Relaxed crystal structures

CsNiGaF6 (Imma), relaxed in r2SCAN+U:
{"group": "Imma", "cell": {"a": 7.243, "b": 7.285, "c": 10.248}, "sites": [["Cs", "4e", 0, 0.25, 0.6215], ["Ni", "4c", 0.25, 0.25, 0.25], ["Ga", "4a", 0, 0, 0], ["F", "4e", 0, 0.25, 0.3261], ["F", "4e", 0, 0.25, 0.9397], ["F", "16j", 0.1853, 0.0483, 0.1226]]}

K2NiF6 (Fm-3m), relaxed in HSE06:
{"group": "Fm-3m", "cell": {"a": 8.209}, "sites": [["K", "8c", 0.25, 0.25, 0.25], ["Ni", "4a", 0, 0, 0], ["F", "24e", 0.2153, 0, 0]]}

LiNiInF6 (P321), relaxed in r2SCAN+U:
{"group": "P321", "cell": {"a": 8.769, "c": 4.693}, "sites": [["Ni", "1a", 0, 0, 0], ["Ni", "2d", "1/3", "2/3", 0.5022], ["In", "3e", 0.3563, 0, 0], ["Li", "3f", 0.699, 0, 0.5], ["F", "6g", 0.1186, 0.8966, 0.7696], ["F", "6g", 0.4252, 0.54, 0.7373], ["F", "6g", 0.2283, 0.7811, 0.2696]]}

Li2Ni3F8 (R-3m), relaxed in r2SCAN+U:
{"group": "R-3m", "cell": {"a": 6.008, "c": 13.889}, "sites": [["Ni", "9e", 0.5, 0, 0], ["Li", "6c", 0, 0, 0.1142], ["F", "6c", 0, 0, 0.2529], ["F", "18h", 0.1718, 0.8282, 0.0736]]}

LiNiF3 (R-3), relaxed in r2SCAN+U:
{"group": "R-3", "cell": {"a": 5.06, "c": 13.767}, "sites": [["Li", "6c", 0, 0, 0.3586], ["Ni", "6c", 0, 0, 0.1566], ["F", "18f", 0.3125, 0.0034, 0.2487]]}

NaNiInF6 (P312), relaxed in r2SCAN+U:
{"group": "P312", "cell": {"a": 5.399, "c": 4.786}, "sites": [["Na", "1a", 0, 0, 0], ["Ni", "1d", "1/3", "2/3", 0.5], ["In", "1f", "2/3", "1/3", 0.5], ["F", "6l", 0.3511, 0.9903, 0.2739]]}

NaNi2InF8 (C2/m), relaxed in r2SCAN+U:
{"group": "C2/m", "cell": {"a": 10.973, "b": 6.147, "c": 4.635, "beta": 89.09}, "sites": [["Na", "2c", 0, 0, 0.5], ["In", "2b", 0, 0.5, 0], ["Ni", "4e", 0.25, 0.25, 0], ["F", "4i", 0.1786, 0, 0.2123], ["F", "4i", 0.6661, 0, 0.2264], ["F", "8j", 0.9067, 0.2615, 0.2276]]}

NaNiInF6 (P42nm), relaxed in r2SCAN+U:
{"group": "P4_2nm", "cell": {"a": 4.898, "c": 9.713}, "sites": [["Ni", "2a", 0, 0, 0], ["In", "2a", 0, 0, 0.3353], ["Na", "2a", 0, 0, 0.6685], ["F", "4c", 0.2905, 0.2905, 0.9897], ["F", "4c", 0.3001, 0.3001, 0.3489], ["F", "4c", 0.3173, 0.3173, 0.6632]]}

NaNiInF6 (P321), relaxed in r2SCAN+U:
{"group": "P321", "cell": {"a": 9.093, "c": 4.958}, "sites": [["Ni", "1a", 0, 0, 0], ["Ni", "2d", "1/3", "2/3", 0.5042], ["Na", "3e", 0.365, 0, 0], ["In", "3f", 0.6958, 0, 0.5], ["F", "6g", 0.1062, 0.8996, 0.7656], ["F", "6g", 0.4103, 0.5318, 0.7223], ["F", "6g", 0.2262, 0.7776, 0.288]]}

KNiInF6 (P312), relaxed in r2SCAN+U:
{"group": "P312", "cell": {"a": 5.458, "c": 5.67}, "sites": [["K", "1a", 0, 0, 0], ["Ni", "1d", "1/3", "2/3", 0.5], ["In", "1f", "2/3", "1/3", 0.5], ["F", "6l", 0.3669, 0.9905, 0.3039]]}

KNiInF6 (Pna21), relaxed in r2SCAN+U:
{"group": "Pna2_1", "cell": {"a": 11.307, "b": 5.881, "c": 7.88}, "sites": [["K", "4a", 0.0433, 0.5384, 0.25], ["Ni", "4a", 0.1372, 0.0502, 0.0002], ["In", "4a", 0.8585, 0.9486, 0.0024], ["F", "4a", 0.9801, 0.2152, 0.036], ["F", "4a", 0.0245, 0.7856, 0.9649], ["F", "4a", 0.2141, 0.3502, 0.051], ["F", "4a", 0.7826, 0.6337, 0.9544], ["F", "4a", 0.1447, 0.9648, 0.2467], ["F", "4a", 0.1295, 0.1411, 0.7561]]}

KNiInF6 (P-31c), relaxed in r2SCAN+U:
{"group": "P-31c", "cell": {"a": 5.462, "c": 11.311}, "sites": [["K", "2b", 0, 0, 0], ["Ni", "2c", "1/3", "2/3", 0.25], ["In", "2d", "2/3", "1/3", 0.25], ["F", "12i", 0.3671, 0.9904, 0.1518]]}

NaNiGaF6 (P312), relaxed in r2SCAN+U:
{"group": "P312", "cell": {"a": 5.153, "c": 4.839}, "sites": [["Na", "1a", 0, 0, 0], ["Ni", "1d", "1/3", "2/3", 0.5], ["Ga", "1f", "2/3", "1/3", 0.5], ["F", "6l", 0.3697, 0.016, 0.2836]]}
